Relaxed surfaces of Ba2Te7O16 (C2)

Miller indices refer to the conventional cell with roughly a = 13.7 Å, b = 4.7 Å, c = 16.2 Å, beta = 116.1°. A slab's termination, or an adsorbate's site, needn't be the most stable one. Unless it was free, the lattice is the bulk crystal's, which may come from another functional.

A (100) slab (4 Ba, 32 O and 14 Te atoms), relaxed in r2SCAN with the first 17 atoms held:
50
Lattice="4.605 0 0 0 16.0948 0 0 0 28.5273" pbc="T T F"
O 3.96 3.729 12.031
O 2.295 7.487 12.157
Ba 0.011 6.344 12.866
O 2.27 15.04 13.128
Te 2.54 13.222 13.588
O 0.486 1.603 13.71
O 4.277 8.72 14.021
Te 3.906 2.971 14.108
O 4.277 13.317 14.196
O 0.486 4.339 14.507
Te 2.54 8.815 14.628
O 2.27 6.998 15.088
Ba 0.011 15.693 15.35
O 2.295 14.55 16.059
O 3.96 2.213 16.186
O 3.025 9.447 16.372
O 2.725 4.69 16.488
Te 0.853 5.463 8.64
O 2.685 5.45 8.662
Ba 2.308 12.979 9.481
O 0.556 3.904 9.619
O 0.066 11.709 9.867
O 0.654 6.647 10.144
O 1.705 15.213 10.132
O 0.32 1.481 10.213
Te 3.565 2.78 10.445
Te 2.001 8.218 10.478
O 0.285 9.033 10.748
O 2.592 10.166 11.099
Te 1.154 0.207 11.535
Te 4.337 10.834 11.487
O 2.665 1.349 11.669
O 3.051 12.609 11.833
Te 1.089 5.591 16.482
Te 4.299 11.234 16.725
O 2.547 11.902 17.1
O 0.241 13.051 17.437
Te 1.964 13.838 17.738
Te 3.507 3.118 17.817
O 0.451 4.242 17.751
O 1.483 6.663 18.133
O 0.625 15.44 18.057
O 0.019 10.399 18.355
O 0.403 2.06 18.795
Ba 2.287 9.193 18.881
Te 0.755 0.43 19.646
O 2.581 0.505 19.632
O 3.145 4.775 19.577
Te 1.639 5.766 19.928
O 2.371 7.323 20.592

A (100) slab (8 Ba, 64 O and 28 Te atoms), relaxed in r2SCAN with the first 34 atoms held:
100
Lattice="9.21 0 0 0 16.0948 0 0 0 28.0413" pbc="T T F"
Te 1.135 0.231 12.04
Te 5.74 0.231 12.04
Te 4.269 10.801 12.015
Te 8.874 10.801 12.015
O 2.725 1.253 12.161
O 7.33 1.253 12.161
O 3.025 12.59 12.277
O 7.63 12.59 12.277
O 3.96 3.729 12.463
O 8.565 3.729 12.463
O 2.295 7.487 12.59
O 6.9 7.487 12.59
Ba 0.011 6.344 13.298
Ba 4.616 6.344 13.298
O 2.27 15.04 13.561
O 6.875 15.04 13.561
Te 2.54 13.222 14.021
Te 7.145 13.222 14.021
O 0.486 1.603 14.142
O 5.091 1.603 14.142
Te 3.906 2.971 14.541
Te 8.511 2.971 14.541
O 4.277 8.72 14.453
O 8.882 8.72 14.453
O 4.277 13.317 14.628
O 8.882 13.317 14.628
O 0.486 4.339 14.939
O 5.091 4.339 14.939
Te 2.54 8.815 15.061
Te 7.145 8.815 15.061
O 2.27 6.998 15.521
O 6.875 6.998 15.521
Ba 0.011 15.693 15.783
Ba 4.616 15.693 15.783
O 3.111 11.079 7.874
O 6.022 11.13 7.886
O 2.391 14.777 7.916
O 7.344 14.798 8.014
Te 4.578 10.233 8.52
Te 1.676 0.233 8.581
Te 6.383 0.161 8.581
O 3.166 1.237 8.927
O 7.725 1.348 8.934
Te 0.799 5.484 9.013
Te 5.421 5.495 9.044
O 2.626 5.469 9.067
O 7.248 5.469 9.149
Ba 2.206 12.84 9.582
Ba 7.078 12.812 9.576
O 0.474 3.881 9.918
O 5.071 3.9 9.954
O 4.586 11.482 10.23
O 0.061 11.603 10.389
O 1.584 15.376 10.397
O 6.234 15.352 10.404
O 0.623 6.616 10.579
O 5.204 6.662 10.565
O 0.433 1.626 10.845
O 5.049 1.62 10.836
Te 3.536 2.795 10.84
Te 8.134 2.81 10.841
Te 1.916 8.191 10.924
Te 6.588 8.217 10.93
O 0.217 8.971 11.299
O 4.85 9.005 11.277
O 7.129 10.136 11.594
O 2.554 10.121 11.671
O 2.338 14.4 16.525
O 6.858 14.446 16.602
O 3.94 2.19 16.68
O 8.449 2.25 16.678
O 7.313 4.756 16.841
O 2.97 9.383 16.823
O 7.614 9.454 16.774
O 2.785 4.737 16.891
Te 5.708 5.825 17.031
Te 1.203 5.782 17.065
Te 4.154 11.265 17.335
Te 9.086 11.453 17.416
O 7.234 11.893 17.774
O 2.472 11.745 17.973
Te 7.982 3.387 18.082
O 4.846 12.992 18.14
Te 3.486 3.256 18.155
O 0.212 13.233 18.156
O 0.454 4.242 18.285
O 5.095 4.255 18.271
Te 6.577 13.772 18.293
Te 1.901 14.287 18.34
O 0.938 15.839 18.341
O 1.711 6.793 18.531
O 6.265 6.799 18.493
O 5.226 15.499 18.559
O 4.649 10.243 18.828
O 0.055 10.414 18.95
Ba 6.915 9.116 19.094
O 7.233 1.278 19.205
Ba 2.278 9.091 19.225
O 4.371 1.921 19.536
Te 5.684 0.644 19.922

A (110) slab (6 Ba, 48 O and 21 Te atoms), relaxed in r2SCAN with the first 25 atoms held:
75
Lattice="7.1827 0 0 0.5251 14.6533 0 0 0 28.4788" pbc="T T F"
O 3.357 14.564 12.21
O 3.216 2.62 12.277
Te 2.688 12.626 12.441
O 0.867 4.243 12.532
Te 2.77 4.414 12.692
O 1.56 10.701 12.967
Te 1.833 8.829 13.058
O 5.503 4.197 13.332
O 4.244 12.247 13.472
Te 6.688 5.589 13.604
O 5.108 6.894 13.847
O 1.652 13.278 13.886
O 3.425 8.858 14.126
Te 5.718 13.749 14.154
Ba 5.827 10.094 14.38
O 2.77 4.31 14.532
O 0.719 8.427 14.47
O 6.632 0.583 14.935
Te 1.34 0.356 14.99
O 3.907 0.014 15.123
Ba 4.628 2.544 15.255
Te 3.99 7.15 15.383
O 6.243 12.485 15.403
O 5.22 5.686 16.158
O 4.964 8.446 16.269
O 4.567 0.468 8.012
Te 3.799 5.519 8.176
O 1.979 6.246 8.184
Te 4.366 13.472 8.25
Te 3.446 9.421 8.624
O 4.591 7.084 8.715
O 2.848 11.171 8.825
O 7.111 4.906 9.357
O 5.766 12.807 9.383
O 3.078 13.976 9.599
O 3.772 4.523 9.726
O 7.026 7.735 9.662
O 5.073 9.57 9.693
Te 1.047 6.217 9.931
O 2.382 8.738 9.974
Te 7.173 14.373 9.961
Ba 0.391 10.728 10.054
Te 2.775 1.035 10.685
O 0.894 1.264 10.702
Ba 5.978 3.228 10.899
Te 5.504 7.96 10.882
O 5.4 0.633 10.97
O 0.582 13.107 11.202
O 6.672 6.356 11.854
O 6.434 9.204 11.921
O 1.89 1.972 16.369
O 1.89 13.916 16.52
Te 0.857 11.938 16.659
O 6.695 3.504 16.894
Te 1.363 3.524 17.291
O 7.038 10.34 17.286
Te 0.405 8.372 17.43
O 4.176 3.468 17.789
Te 5.256 4.986 17.937
O 2.395 11.687 17.958
O 7.106 12.973 18.007
O 2.051 8.583 18.211
O 3.673 6.16 18.254
Te 7.09 0.206 18.43
Te 3.48 13.123 18.623
O 6.538 8.009 18.881
O 1.299 2.69 18.958
Ba 4.323 9.374 19.021
O 2.025 14.231 19.453
O 5.79 0.448 19.686
Ba 3.623 2.183 20.01
Te 2.812 6.135 20.024
O 4.063 12.125 19.998
O 3.744 4.616 20.57
O 3.747 7.511 20.746

A (20-1) slab (4 Ba, 32 O and 14 Te atoms), relaxed in r2SCAN with the first 20 atoms held:
50
Lattice="4.605 0 0 2.3025 14.4808 0 0 0 28.9542" pbc="T T F"
O 4.813 6.92 12.247
Ba 2.313 11.005 12.389
O 4.597 9.669 12.548
Te 3.906 0.106 12.689
O 2.295 5.023 12.83
Ba 4.616 3.688 12.989
O 2.51 7.772 13.131
O 0.486 1.177 13.628
Te 4.269 8.27 13.71
O 6.262 13.021 14.251
O 3.025 9.78 14.703
O 4.277 5.353 15.04
O 2.27 3.34 15.279
O 2.725 0.657 15.572
Te 2.54 5.182 15.63
Te 1.135 1.532 16.114
Te 5.74 13.265 16.067
Te 2.54 9.616 16.551
O 2.725 14.141 16.609
O 2.27 11.457 16.902
O 4.629 12.06 8.227
O 0.372 0.359 8.629
O 2.785 4.573 8.84
Te 0.959 4.68 8.779
O 0.633 2.841 8.972
Te 3.684 1.552 9.287
Te 4.898 10.488 9.27
O 2.099 10.424 9.617
Te 3.481 13.202 9.646
O 4.971 14.25 10.015
O 5.303 5.075 10.63
O 4.483 11.618 10.763
O 4.091 1.681 11.136
Te 1.961 6.424 11.656
O 2.859 13.529 11.773
O 4.203 9.454 17.323
O 3.075 4.91 17.529
O 1.594 1.892 17.853
O 4.932 13.505 18.494
Te 4.332 5.937 18.749
Ba 5.24 11.13 19.423
Te 3.347 14.048 19.414
O 2.614 6.28 19.608
O 4.738 4.413 19.677
Ba 2.44 2.937 19.841
O 2.356 9.137 20.125
O 3.081 12.356 20.226
O 4.911 7.177 20.56
O 1.848 0.667 20.701
Te 2.11 7.564 20.98
